Relaxed structures from a DFT study of the Σ33 (554)[1-10] symmetric tilt grain boundary in fcc Al

They can include metastable forms and reference structures, such as a clean host or a free molecule. Learned potentials proposed many of the starting structures, and made any amorphous part.

One form of the boundary (Al146), relaxed in r2SCAN:
146
Lattice="2.8246 0 0 0 22.9476 0 0 0 36.3878" pbc="T T T"
Al 0 21.383 0.16
Al 1.412 0.888 0.37
Al 0 3.331 0.604
Al 1.412 5.737 0.937
Al 0 8.143 1.271
Al 1.412 10.586 1.505
Al 0 13.038 1.714
Al 1.412 15.484 1.931
Al 0 17.917 2.162
Al 1.412 20.343 2.38
Al 0 22.785 2.576
Al 1.412 2.281 2.804
Al 0 4.717 3.109
Al 1.412 7.087 3.527
Al 0 9.522 3.719
Al 1.412 11.985 3.918
Al 0 14.455 4.139
Al 1.412 16.895 4.387
Al 0 19.299 4.637
Al 1.412 21.73 4.786
Al 0 1.243 4.985
Al 1.412 3.704 5.25
Al 0 6.023 5.866
Al 1.412 8.471 5.979
Al 0 10.937 6.106
Al 1.412 13.444 6.308
Al 0 15.894 6.595
Al 1.412 18.277 6.943
Al 1.412 0.202 7.144
Al 0 20.707 7.055
Al 0 2.751 7.369
Al 1.412 4.974 8.35
Al 0 7.452 8.323
Al 1.412 9.929 8.361
Al 0 12.42 8.44
Al 1.412 14.979 8.777
Al 0 17.322 9.31
Al 1.412 1.682 9.4
Al 1.412 19.755 9.368
Al 0 22.193 9.4
Al 1.412 8.282 10.7
Al 0 10.719 10.669
Al 1.412 13.156 10.669
Al 0 5.848 10.759
Al 1.412 3.505 11.291
Al 0 0.946 11.629
Al 1.412 16.447 11.719
Al 0 18.925 11.745
Al 1.412 21.402 11.708
Al 0 14.225 12.699
Al 1.412 11.676 12.925
Al 0 9.233 13.014
Al 1.412 6.803 13.126
Al 0 4.42 13.473
Al 1.412 1.97 13.761
Al 0 22.411 13.963
Al 1.412 19.945 14.09
Al 0 17.497 14.203
Al 1.412 15.178 14.819
Al 0 12.717 15.084
Al 1.412 10.256 15.282
Al 0 7.825 15.432
Al 1.412 5.421 15.681
Al 0 2.981 15.93
Al 1.412 0.512 16.151
Al 0 20.996 16.349
Al 1.412 18.561 16.541
Al 0 16.191 16.96
Al 1.412 13.755 17.264
Al 0 11.311 17.492
Al 1.412 8.869 17.689
Al 0 6.443 17.907
Al 1.412 4.011 18.138
Al 0 1.565 18.354
Al 1.412 22.06 18.564
Al 0 19.617 18.798
Al 1.412 17.211 19.131
Al 0 14.804 19.465
Al 1.412 12.361 19.699
Al 0 9.909 19.908
Al 1.412 7.463 20.125
Al 0 5.031 20.356
Al 1.412 2.605 20.574
Al 0 0.163 20.77
Al 1.412 20.666 20.998
Al 0 18.23 21.303
Al 1.412 15.861 21.721
Al 0 13.426 21.913
Al 1.412 10.962 22.112
Al 0 8.493 22.333
Al 1.412 6.053 22.581
Al 0 3.649 22.831
Al 1.412 1.217 22.98
Al 0 21.704 23.179
Al 1.412 19.244 23.444
Al 0 16.925 24.06
Al 1.412 14.477 24.172
Al 0 12.011 24.3
Al 1.412 9.504 24.502
Al 0 7.053 24.789
Al 1.412 4.671 25.137
Al 0 2.241 25.249
Al 1.412 22.746 25.338
Al 0 20.197 25.563
Al 0 15.496 26.517
Al 1.412 17.974 26.544
Al 0 10.528 26.633
Al 1.412 13.019 26.555
Al 1.412 7.969 26.971
Al 0 5.626 27.504
Al 0 0.755 27.593
Al 1.412 3.192 27.562
Al 1.412 21.265 27.594
Al 1.412 9.791 28.863
Al 0 12.229 28.863
Al 1.412 14.666 28.894
Al 0 17.1 28.953
Al 1.412 19.442 29.485
Al 0 22.001 29.823
Al 1.412 1.545 29.902
Al 0 4.022 29.939
Al 1.412 6.5 29.913
Al 0 8.723 30.893
Al 1.412 11.272 31.119
Al 0 13.714 31.208
Al 1.412 16.144 31.319
Al 0 18.527 31.667
Al 1.412 20.978 31.955
Al 0 0.537 32.157
Al 1.412 3.003 32.284
Al 0 5.451 32.397
Al 1.412 7.77 33.013
Al 0 10.231 33.278
Al 1.412 12.691 33.476
Al 0 15.123 33.626
Al 1.412 17.527 33.875
Al 0 19.966 34.123
Al 1.412 22.436 34.345
Al 0 1.952 34.543
Al 1.412 4.387 34.735
Al 0 6.756 35.154
Al 1.412 9.193 35.458
Al 0 11.637 35.686
Al 1.412 14.079 35.883
Al 0 16.505 36.101
Al 1.412 18.937 36.332

One form of the boundary (Al154), relaxed in r2SCAN:
154
Lattice="2.8246 0 0 0 22.9476 0 0 0 38.3702" pbc="T T T"
Al 2.118 22.6 0.257
Al 0.706 2.106 0.543
Al 2.118 4.561 0.823
Al 0.706 7.013 1.073
Al 2.118 9.443 1.305
Al 0.706 11.832 1.557
Al 2.118 14.25 1.74
Al 0.706 16.689 1.938
Al 2.118 19.141 2.154
Al 0.706 21.58 2.427
Al 2.118 1.076 2.711
Al 0.706 3.518 3.004
Al 2.118 5.973 3.267
Al 0.706 8.411 3.534
Al 2.118 10.785 3.862
Al 0.706 13.197 4.015
Al 2.118 15.632 4.164
Al 0.706 18.1 4.353
Al 2.118 20.565 4.604
Al 0.706 0.055 4.893
Al 2.118 2.466 5.19
Al 0.706 4.93 5.439
Al 2.118 7.399 5.716
Al 0.706 9.747 6.212
Al 2.118 12.17 6.327
Al 0.706 14.604 6.421
Al 2.118 17.06 6.531
Al 0.706 19.554 6.751
Al 2.118 21.99 7.07
Al 0.706 1.416 7.448
Al 2.118 3.854 7.589
Al 0.706 6.398 7.849
Al 2.118 8.69 8.655
Al 0.706 11.146 8.708
Al 2.118 13.597 8.746
Al 0.706 16.051 8.778
Al 2.118 18.518 8.855
Al 0.706 21.061 9.235
Al 2.118 0.444 9.796
Al 0.706 2.876 9.857
Al 2.118 5.306 9.884
Al 0.706 9.465 11.138
Al 2.118 11.913 11.124
Al 0.706 14.352 11.097
Al 2.118 16.779 11.071
Al 0.706 19.188 11.069
Al 2.118 7.134 11.798
Al 0.706 4.565 12.124
Al 2.118 2.078 12.197
Al 0.706 22.551 12.215
Al 2.118 20.276 13.062
Al 0.706 17.715 13.31
Al 2.118 15.271 13.391
Al 0.706 12.84 13.472
Al 2.118 10.417 13.569
Al 0.706 8.058 13.986
Al 2.118 5.605 14.268
Al 0.706 3.113 14.484
Al 2.118 0.659 14.629
Al 0.706 21.257 15.153
Al 2.118 18.77 15.431
Al 0.706 16.287 15.643
Al 2.118 13.853 15.781
Al 0.706 11.442 15.924
Al 2.118 9.063 16.206
Al 0.706 6.63 16.453
Al 2.118 4.172 16.689
Al 0.706 1.715 16.911
Al 2.118 22.268 17.283
Al 0.706 19.807 17.571
Al 2.118 17.341 17.826
Al 0.706 14.89 18.042
Al 2.118 12.469 18.226
Al 0.706 10.082 18.464
Al 2.118 7.662 18.682
Al 0.706 5.222 18.904
Al 2.118 2.773 19.131
Al 0.706 0.347 19.442
Al 2.118 20.841 19.728
Al 0.706 18.386 20.008
Al 2.118 15.935 20.259
Al 0.706 13.505 20.49
Al 2.118 11.115 20.742
Al 0.706 8.698 20.925
Al 2.118 6.259 21.123
Al 0.706 3.806 21.339
Al 2.118 1.368 21.612
Al 0.706 21.872 21.896
Al 2.118 19.43 22.189
Al 0.706 16.975 22.452
Al 2.118 14.537 22.719
Al 0.706 12.163 23.047
Al 2.118 9.751 23.2
Al 0.706 7.316 23.349
Al 2.118 4.848 23.538
Al 0.706 2.382 23.789
Al 2.118 22.892 24.078
Al 0.706 20.482 24.375
Al 2.118 18.018 24.624
Al 0.706 15.549 24.901
Al 2.118 13.201 25.397
Al 0.706 10.778 25.512
Al 2.118 8.343 25.606
Al 0.706 5.887 25.717
Al 2.118 3.394 25.936
Al 0.706 0.958 26.255
Al 2.118 21.531 26.633
Al 0.706 19.094 26.774
Al 2.118 16.55 27.034
Al 0.706 14.257 27.84
Al 0.706 9.35 27.931
Al 2.118 11.802 27.893
Al 0.706 4.43 28.04
Al 2.118 6.897 27.963
Al 2.118 1.887 28.42
Al 2.118 20.071 29.042
Al 0.706 22.504 28.981
Al 0.706 17.641 29.069
Al 2.118 3.76 30.254
Al 0.706 6.169 30.256
Al 2.118 8.595 30.283
Al 0.706 11.034 30.309
Al 2.118 13.482 30.324
Al 0.706 15.814 30.983
Al 2.118 18.383 31.309
Al 2.118 0.397 31.4
Al 0.706 20.87 31.382
Al 0.706 2.671 32.247
Al 2.118 5.233 32.495
Al 0.706 7.677 32.576
Al 2.118 10.108 32.657
Al 0.706 12.53 32.754
Al 2.118 14.89 33.172
Al 0.706 17.342 33.453
Al 2.118 19.834 33.669
Al 0.706 22.288 33.814
Al 2.118 1.691 34.338
Al 0.706 4.177 34.616
Al 2.118 6.661 34.828
Al 0.706 9.095 34.966
Al 2.118 11.506 35.109
Al 0.706 13.885 35.391
Al 2.118 16.317 35.638
Al 0.706 18.776 35.874
Al 2.118 21.232 36.096
Al 0.706 0.679 36.468
Al 2.118 3.14 36.756
Al 0.706 5.607 37.011
Al 2.118 8.058 37.227
Al 0.706 10.479 37.411
Al 2.118 12.866 37.649
Al 0.706 15.285 37.867
Al 2.118 17.725 38.089
Al 0.706 20.174 38.316

One form of the boundary (Al152), relaxed in r2SCAN:
152
Lattice="2.8246 0 0 0 22.9476 0 0 0 38.0416" pbc="T T T"
Al 0.706 20.887 0.25
Al 2.118 0.341 0.53
Al 0.706 2.771 0.741
Al 2.118 5.223 0.956
Al 0.706 7.672 1.181
Al 2.118 10.098 1.418
Al 0.706 12.498 1.676
Al 2.118 14.938 1.904
Al 0.706 17.397 2.162
Al 2.118 19.853 2.444
Al 0.706 22.23 2.807
Al 2.118 1.711 2.982
Al 0.706 4.171 3.173
Al 2.118 6.64 3.4
Al 0.706 9.077 3.658
Al 2.118 11.464 3.947
Al 0.706 13.892 4.111
Al 2.118 16.358 4.327
Al 0.706 18.835 4.596
Al 2.118 21.175 5.145
Al 0.706 0.67 5.264
Al 2.118 3.129 5.381
Al 0.706 5.624 5.578
Al 2.118 8.072 5.869
Al 0.706 10.435 6.271
Al 2.118 12.866 6.386
Al 0.706 15.309 6.483
Al 2.118 17.852 6.714
Al 0.706 20.126 7.592
Al 2.118 22.597 7.62
Al 0.706 2.117 7.657
Al 2.118 4.602 7.726
Al 0.706 7.149 8.06
Al 2.118 9.48 8.672
Al 0.706 11.928 8.709
Al 2.118 14.364 8.745
Al 0.706 16.795 8.751
Al 0.706 0.455 10.011
Al 2.118 2.89 9.975
Al 0.706 5.321 9.968
Al 2.118 20.953 10.047
Al 0.706 18.623 10.66
Al 2.118 16.076 10.993
Al 0.706 8.653 11.128
Al 2.118 11.123 11.099
Al 0.706 13.591 11.062
Al 2.118 6.378 12.006
Al 0.706 3.835 12.237
Al 2.118 1.392 12.334
Al 0.706 21.909 12.448
Al 2.118 19.545 12.851
Al 0.706 17.098 13.141
Al 2.118 14.603 13.338
Al 0.706 12.143 13.456
Al 2.118 9.702 13.574
Al 0.706 7.362 14.123
Al 2.118 4.884 14.392
Al 0.706 2.418 14.609
Al 2.118 22.938 14.773
Al 0.706 20.551 15.061
Al 2.118 18.114 15.32
Al 0.706 15.644 15.547
Al 2.118 13.185 15.737
Al 0.706 10.756 15.913
Al 2.118 8.38 16.276
Al 0.706 5.924 16.557
Al 2.118 3.464 16.815
Al 0.706 1.024 17.043
Al 2.118 21.572 17.302
Al 0.706 19.146 17.538
Al 2.118 16.697 17.763
Al 0.706 14.245 17.979
Al 2.118 11.815 18.189
Al 0.706 9.413 18.47
Al 2.118 6.967 18.732
Al 0.706 4.507 19.008
Al 2.118 2.06 19.271
Al 0.706 22.607 19.551
Al 2.118 20.177 19.762
Al 0.706 17.725 19.977
Al 2.118 15.276 20.202
Al 0.706 12.849 20.438
Al 2.118 10.45 20.697
Al 0.706 8.009 20.925
Al 2.118 5.55 21.183
Al 0.706 3.094 21.465
Al 2.118 0.718 21.827
Al 0.706 21.236 22.003
Al 2.118 18.777 22.193
Al 0.706 16.307 22.421
Al 2.118 13.87 22.679
Al 0.706 11.484 22.968
Al 2.118 9.055 23.131
Al 0.706 6.589 23.348
Al 2.118 4.112 23.617
Al 0.706 1.772 24.166
Al 2.118 22.278 24.284
Al 0.706 19.818 24.402
Al 2.118 17.323 24.599
Al 0.706 14.876 24.889
Al 2.118 12.512 25.292
Al 0.706 10.082 25.407
Al 2.118 7.639 25.504
Al 0.706 5.095 25.735
Al 0.706 0.351 26.641
Al 2.118 2.821 26.612
Al 0.706 18.345 26.747
Al 2.118 20.83 26.678
Al 2.118 15.798 27.081
Al 2.118 11.019 27.73
Al 0.706 13.468 27.693
Al 2.118 6.153 27.772
Al 0.706 8.584 27.766
Al 2.118 17.626 28.989
Al 0.706 20.058 28.995
Al 2.118 22.493 29.031
Al 0.706 1.994 29.068
Al 2.118 4.324 29.68
Al 0.706 6.872 30.014
Al 2.118 9.357 30.083
Al 0.706 11.825 30.12
Al 2.118 14.295 30.149
Al 0.706 16.569 31.027
Al 2.118 19.113 31.258
Al 0.706 21.556 31.355
Al 2.118 1.038 31.469
Al 0.706 3.402 31.872
Al 2.118 5.849 32.162
Al 0.706 8.344 32.359
Al 2.118 10.804 32.477
Al 0.706 13.246 32.595
Al 2.118 15.586 33.144
Al 0.706 18.063 33.413
Al 2.118 20.529 33.63
Al 0.706 0.01 33.793
Al 2.118 2.396 34.082
Al 0.706 4.833 34.341
Al 2.118 7.303 34.568
Al 0.706 9.763 34.758
Al 2.118 12.192 34.934
Al 0.706 14.568 35.296
Al 2.118 17.024 35.578
Al 0.706 19.483 35.836
Al 2.118 21.923 36.064
Al 0.706 1.376 36.323
Al 2.118 3.802 36.559
Al 0.706 6.251 36.784
Al 2.118 8.703 37
Al 0.706 11.133 37.21
Al 2.118 13.534 37.49
Al 0.706 15.981 37.753
Al 2.118 18.44 38.029

One form of the boundary (Al150), relaxed in r2SCAN:
150
Lattice="2.8246 0 0 0 22.9476 0 0 0 37.4321" pbc="T T T"
Al 1.412 18.879 0.051
Al 0 21.31 0.24
Al 1.412 0.793 0.387
Al 0 3.206 0.602
Al 1.412 5.653 0.866
Al 0 8.109 1.177
Al 1.412 10.501 1.564
Al 0 12.95 1.81
Al 1.412 15.408 2.052
Al 0 17.87 2.283
Al 1.412 20.278 2.52
Al 0 22.702 2.665
Al 1.412 2.183 2.829
Al 0 4.621 3.031
Al 1.412 7.078 3.314
Al 0 9.414 3.841
Al 1.412 11.856 4.017
Al 0 14.356 4.245
Al 1.412 16.849 4.491
Al 0 19.255 4.835
Al 1.412 21.698 4.952
Al 0 1.189 5.072
Al 1.412 3.639 5.22
Al 0 6.085 5.423
Al 1.412 8.319 6.251
Al 0 10.774 6.291
Al 1.412 13.252 6.387
Al 0 15.848 6.646
Al 1.412 18.263 7.207
Al 0 20.748 7.257
Al 1.412 0.252 7.355
Al 0 2.708 7.417
Al 1.412 5.24 7.568
Al 1.412 9.768 8.676
Al 0 12.23 8.655
Al 1.412 14.704 8.673
Al 0 7.291 8.872
Al 1.412 20.062 9.608
Al 1.412 1.862 9.689
Al 0 4.288 9.664
Al 0 22.409 9.68
Al 1.412 17.485 9.948
Al 0 15.408 10.849
Al 0 10.667 11.05
Al 1.412 13.04 10.965
Al 1.412 8.294 11.191
Al 0 5.986 11.679
Al 1.412 3.515 11.937
Al 0 1.053 12.017
Al 0 19.054 12.056
Al 1.412 21.538 12.068
Al 1.412 16.673 12.82
Al 0 14.112 13.181
Al 1.412 11.675 13.359
Al 0 9.277 13.539
Al 1.412 6.914 13.875
Al 0 4.482 14.135
Al 1.412 2.016 14.297
Al 0 22.506 14.398
Al 1.412 20.058 14.492
Al 0 17.691 14.941
Al 1.412 15.215 15.285
Al 0 12.737 15.576
Al 1.412 10.318 15.819
Al 0 7.922 16.091
Al 1.412 5.491 16.334
Al 0 3.033 16.53
Al 1.412 0.59 16.685
Al 0 21.111 16.821
Al 1.412 18.713 17.116
Al 0 16.26 17.425
Al 1.412 13.8 17.739
Al 0 11.376 18.055
Al 1.412 8.955 18.312
Al 0 6.517 18.556
Al 1.412 4.069 18.767
Al 0 1.638 18.956
Al 1.412 22.155 19.103
Al 0 19.741 19.318
Al 1.412 17.295 19.582
Al 0 14.839 19.893
Al 1.412 12.446 20.28
Al 0 9.997 20.526
Al 1.412 7.54 20.768
Al 0 5.078 20.999
Al 1.412 2.67 21.236
Al 0 0.245 21.381
Al 1.412 20.765 21.545
Al 0 18.326 21.747
Al 1.412 15.869 22.03
Al 0 13.533 22.557
Al 1.412 11.092 22.733
Al 0 8.592 22.961
Al 1.412 6.098 23.207
Al 0 3.693 23.551
Al 1.412 1.25 23.669
Al 0 21.758 23.788
Al 1.412 19.309 23.936
Al 0 16.862 24.139
Al 0 12.173 25.007
Al 1.412 14.629 24.967
Al 1.412 9.695 25.103
Al 0 7.1 25.362
Al 1.412 4.685 25.923
Al 0 2.199 25.973
Al 0 20.239 26.133
Al 1.412 22.695 26.071
Al 1.412 17.708 26.284
Al 1.412 8.244 27.389
Al 0 10.717 27.371
Al 1.412 13.18 27.392
Al 0 15.657 27.588
Al 1.412 2.886 28.324
Al 0 0.539 28.396
Al 0 18.66 28.38
Al 1.412 21.085 28.405
Al 1.412 5.463 28.664
Al 0 7.539 29.565
Al 1.412 9.908 29.681
Al 0 12.281 29.766
Al 1.412 14.653 29.907
Al 0 16.962 30.395
Al 1.412 19.432 30.653
Al 0 21.895 30.733
Al 1.412 1.41 30.784
Al 0 3.893 30.773
Al 1.412 6.275 31.536
Al 0 8.835 31.897
Al 1.412 11.273 32.075
Al 0 13.671 32.255
Al 1.412 16.034 32.591
Al 0 18.466 32.851
Al 1.412 20.931 33.013
Al 0 0.441 33.114
Al 1.412 2.889 33.208
Al 0 5.256 33.657
Al 1.412 7.733 34.001
Al 0 10.211 34.292
Al 1.412 12.629 34.536
Al 0 15.025 34.807
Al 1.412 17.457 35.05
Al 0 19.914 35.246
Al 1.412 22.358 35.401
Al 0 1.836 35.537
Al 1.412 4.235 35.832
Al 0 6.687 36.141
Al 1.412 9.148 36.455
Al 0 11.571 36.771
Al 1.412 13.993 37.028
Al 0 16.431 37.272

The cleaved cell (Al152), relaxed in r2SCAN:
152
Lattice="2.8246 0 0 0 22.9476 0 0 0 51.0416" pbc="T T F"
Al 0.706 5.065 6.84
Al 2.119 2.673 7.07
Al 0.706 0.285 7.285
Al 2.119 20.84 7.535
Al 0.706 18.433 7.785
Al 2.119 16.025 8.027
Al 0.706 13.614 8.266
Al 2.119 11.202 8.493
Al 0.706 8.796 8.698
Al 2.119 6.384 8.888
Al 0.706 3.857 9.287
Al 2.119 1.404 9.534
Al 0.706 21.92 9.769
Al 2.119 19.49 10.02
Al 0.706 17.065 10.269
Al 2.119 14.644 10.508
Al 0.706 12.219 10.734
Al 2.119 9.785 10.95
Al 0.706 7.348 11.155
Al 2.119 4.932 11.419
Al 0.706 2.47 11.74
Al 2.119 0.021 11.988
Al 0.706 20.535 12.238
Al 2.119 18.106 12.478
Al 0.706 15.67 12.718
Al 2.119 13.232 12.943
Al 0.706 10.795 13.17
Al 2.119 8.36 13.391
Al 0.706 5.93 13.644
Al 2.119 3.507 13.927
Al 0.706 1.067 14.204
Al 2.119 21.592 14.478
Al 0.706 19.154 14.714
Al 2.119 16.715 14.939
Al 0.706 14.275 15.17
Al 2.119 11.836 15.401
Al 0.706 9.399 15.621
Al 2.119 6.968 15.859
Al 0.706 4.527 16.137
Al 2.119 2.091 16.407
Al 0.706 22.633 16.723
Al 2.119 20.195 16.947
Al 0.706 17.744 17.169
Al 2.119 15.3 17.393
Al 0.706 12.868 17.629
Al 2.119 10.448 17.863
Al 0.706 8.01 18.075
Al 2.119 5.56 18.316
Al 0.706 3.114 18.6
Al 2.119 0.744 18.996
Al 0.706 21.263 19.18
Al 2.119 18.792 19.379
Al 0.706 16.323 19.608
Al 2.119 13.883 19.861
Al 0.706 11.484 20.128
Al 2.119 9.056 20.288
Al 0.706 6.59 20.493
Al 2.119 4.119 20.753
Al 0.706 1.794 21.351
Al 2.119 22.302 21.449
Al 0.706 19.842 21.571
Al 2.119 17.338 21.774
Al 0.706 14.882 22.067
Al 2.119 12.508 22.429
Al 2.119 7.628 22.648
Al 0.706 10.077 22.553
Al 0.706 5.069 22.877
Al 0.706 0.375 23.81
Al 2.119 2.842 23.833
Al 2.119 20.857 23.831
Al 0.706 18.36 23.905
Al 2.119 15.799 24.241
Al 0.706 13.465 24.807
Al 2.119 6.143 24.904
Al 0.706 8.586 24.906
Al 2.119 11.026 24.865
Al 2.119 17.617 26.137
Al 0.706 20.06 26.135
Al 0.706 1.992 26.235
Al 2.119 22.5 26.176
Al 2.119 4.325 26.8
Al 0.706 6.886 27.137
Al 2.119 9.384 27.21
Al 0.706 11.849 27.232
Al 2.119 14.316 27.209
Al 0.706 16.543 28.165
Al 2.119 19.102 28.394
Al 0.706 21.551 28.489
Al 2.119 1.034 28.612
Al 0.706 3.408 28.975
Al 2.119 5.864 29.268
Al 0.706 8.368 29.471
Al 2.119 10.828 29.593
Al 0.706 13.268 29.69
Al 2.119 15.592 30.288
Al 0.706 18.064 30.548
Al 2.119 20.53 30.753
Al 0.706 0.01 30.914
Al 2.119 2.409 31.181
Al 0.706 4.849 31.434
Al 2.119 7.318 31.662
Al 0.706 9.79 31.861
Al 2.119 12.218 32.046
Al 0.706 14.588 32.442
Al 2.119 17.034 32.726
Al 0.706 19.484 32.966
Al 2.119 21.922 33.178
Al 0.706 1.394 33.413
Al 2.119 3.826 33.649
Al 0.706 6.27 33.873
Al 2.119 8.721 34.095
Al 0.706 11.159 34.319
Al 2.119 13.565 34.635
Al 0.706 16.001 34.905
Al 2.119 18.442 35.182
Al 0.706 20.873 35.421
Al 2.119 0.362 35.641
Al 0.706 2.801 35.871
Al 2.119 5.241 36.103
Al 0.706 7.68 36.327
Al 2.119 10.119 36.564
Al 0.706 12.541 36.837
Al 2.119 14.981 37.114
Al 0.706 17.404 37.397
Al 2.119 19.833 37.65
Al 0.706 22.269 37.871
Al 2.119 1.758 38.098
Al 0.706 4.197 38.323
Al 2.119 6.632 38.563
Al 0.706 9.061 38.803
Al 2.119 11.495 39.054
Al 0.706 13.943 39.302
Al 2.119 16.406 39.622
Al 0.706 18.821 39.887
Al 2.119 21.258 40.092
Al 0.706 0.745 40.308
Al 2.119 3.17 40.533
Al 0.706 5.591 40.772
Al 2.119 8.016 41.022
Al 0.706 10.446 41.272
Al 2.119 12.878 41.508
Al 0.706 15.331 41.755
Al 2.119 17.858 42.153
Al 0.706 20.27 42.343
Al 2.119 22.676 42.549
Al 0.706 2.141 42.775
Al 2.119 4.551 43.015
Al 0.706 6.96 43.257
Al 2.119 9.366 43.506
Al 0.706 11.758 43.756
Al 2.119 14.147 43.972
Al 0.706 16.538 44.202

The cleaved cell (Al152), relaxed in r2SCAN:
152
Lattice="2.8246 0 0 0 22.9476 0 0 0 51.0416" pbc="T T F"
Al 2.119 2.616 6.473
Al 0.706 0.229 6.676
Al 2.119 20.792 6.883
Al 0.706 18.396 7.13
Al 2.119 15.988 7.372
Al 0.706 13.58 7.607
Al 2.119 11.168 7.837
Al 0.706 8.753 8.062
Al 2.119 6.346 8.314
Al 0.706 3.937 8.52
Al 2.119 1.406 8.908
Al 0.706 21.908 9.137
Al 2.119 19.477 9.365
Al 0.706 17.047 9.612
Al 2.119 14.621 9.85
Al 0.706 12.198 10.078
Al 2.119 9.773 10.304
Al 0.706 7.347 10.541
Al 2.119 4.901 10.775
Al 0.706 2.485 11.046
Al 2.119 0.022 11.354
Al 0.706 20.529 11.592
Al 2.119 18.095 11.824
Al 0.706 15.658 12.059
Al 2.119 13.224 12.29
Al 0.706 10.79 12.519
Al 2.119 8.357 12.754
Al 0.706 5.922 12.993
Al 2.119 3.487 13.268
Al 0.706 1.063 13.551
Al 2.119 21.584 13.827
Al 0.706 19.149 14.057
Al 2.119 16.708 14.282
Al 0.706 14.268 14.515
Al 2.119 11.835 14.746
Al 0.706 9.399 14.978
Al 2.119 6.96 15.21
Al 0.706 4.522 15.473
Al 2.119 2.085 15.764
Al 0.706 22.627 16.062
Al 2.119 20.19 16.29
Al 0.706 17.739 16.508
Al 2.119 15.294 16.739
Al 0.706 12.865 16.978
Al 2.119 10.449 17.208
Al 0.706 8.007 17.426
Al 2.119 5.557 17.664
Al 0.706 3.111 17.947
Al 2.119 0.739 18.337
Al 0.706 21.26 18.523
Al 2.119 18.789 18.722
Al 0.706 16.321 18.949
Al 2.119 13.886 19.209
Al 0.706 11.486 19.47
Al 2.119 9.063 19.633
Al 0.706 6.587 19.841
Al 2.119 4.116 20.098
Al 0.706 1.793 20.694
Al 2.119 22.304 20.797
Al 0.706 19.845 20.912
Al 2.119 17.337 21.119
Al 0.706 14.888 21.416
Al 2.119 12.51 21.767
Al 0.706 10.077 21.891
Al 2.119 7.63 21.985
Al 0.706 5.063 22.22
Al 0.706 0.385 23.152
Al 2.119 2.849 23.202
Al 0.706 18.365 23.244
Al 2.119 20.859 23.174
Al 2.119 15.795 23.599
Al 0.706 13.464 24.144
Al 2.119 6.152 24.238
Al 0.706 8.59 24.242
Al 2.119 11.026 24.199
Al 2.119 17.628 25.473
Al 0.706 20.069 25.476
Al 2.119 22.504 25.518
Al 0.706 1.993 25.595
Al 2.119 4.331 26.134
Al 0.706 6.892 26.469
Al 2.119 9.387 26.544
Al 2.119 14.326 26.545
Al 0.706 11.854 26.567
Al 0.706 16.558 27.501
Al 2.119 19.111 27.732
Al 0.706 21.555 27.832
Al 2.119 1.037 27.961
Al 0.706 3.413 28.316
Al 2.119 5.867 28.602
Al 0.706 8.371 28.803
Al 2.119 10.83 28.924
Al 0.706 13.268 29.023
Al 2.119 15.595 29.618
Al 0.706 18.068 29.879
Al 2.119 20.535 30.093
Al 0.706 0.017 30.259
Al 2.119 2.42 30.523
Al 0.706 4.856 30.771
Al 2.119 7.323 31.001
Al 0.706 9.79 31.197
Al 2.119 12.22 31.382
Al 0.706 14.587 31.767
Al 2.119 17.039 32.051
Al 0.706 19.492 32.297
Al 2.119 21.933 32.515
Al 0.706 1.407 32.751
Al 2.119 3.839 32.991
Al 0.706 6.275 33.217
Al 2.119 8.724 33.434
Al 0.706 11.16 33.654
Al 2.119 13.568 33.959
Al 0.706 16.005 34.225
Al 2.119 18.45 34.506
Al 0.706 20.888 34.746
Al 2.119 0.376 34.975
Al 0.706 2.812 35.214
Al 2.119 5.248 35.455
Al 0.706 7.682 35.675
Al 2.119 10.119 35.904
Al 0.706 12.543 36.16
Al 2.119 14.982 36.43
Al 0.706 17.403 36.713
Al 2.119 19.837 36.971
Al 0.706 22.272 37.197
Al 2.119 1.768 37.441
Al 0.706 4.205 37.684
Al 2.119 6.632 37.926
Al 0.706 9.063 38.139
Al 2.119 11.502 38.372
Al 0.706 13.946 38.621
Al 2.119 16.402 38.935
Al 0.706 18.817 39.203
Al 2.119 21.25 39.423
Al 0.706 0.73 39.646
Al 2.119 3.155 39.885
Al 0.706 5.592 40.154
Al 2.119 8.02 40.376
Al 0.706 10.465 40.591
Al 2.119 12.899 40.826
Al 0.706 15.343 41.076
Al 2.119 17.842 41.458
Al 0.706 20.231 41.672
Al 2.119 22.61 41.886
Al 0.706 2.049 42.099
Al 2.119 4.471 42.344
Al 0.706 7.065 42.625
Al 2.119 9.463 42.826
Al 0.706 11.824 43.073
Al 2.119 14.192 43.297
Al 0.706 16.573 43.531
Al 0.706 5.23 44.569
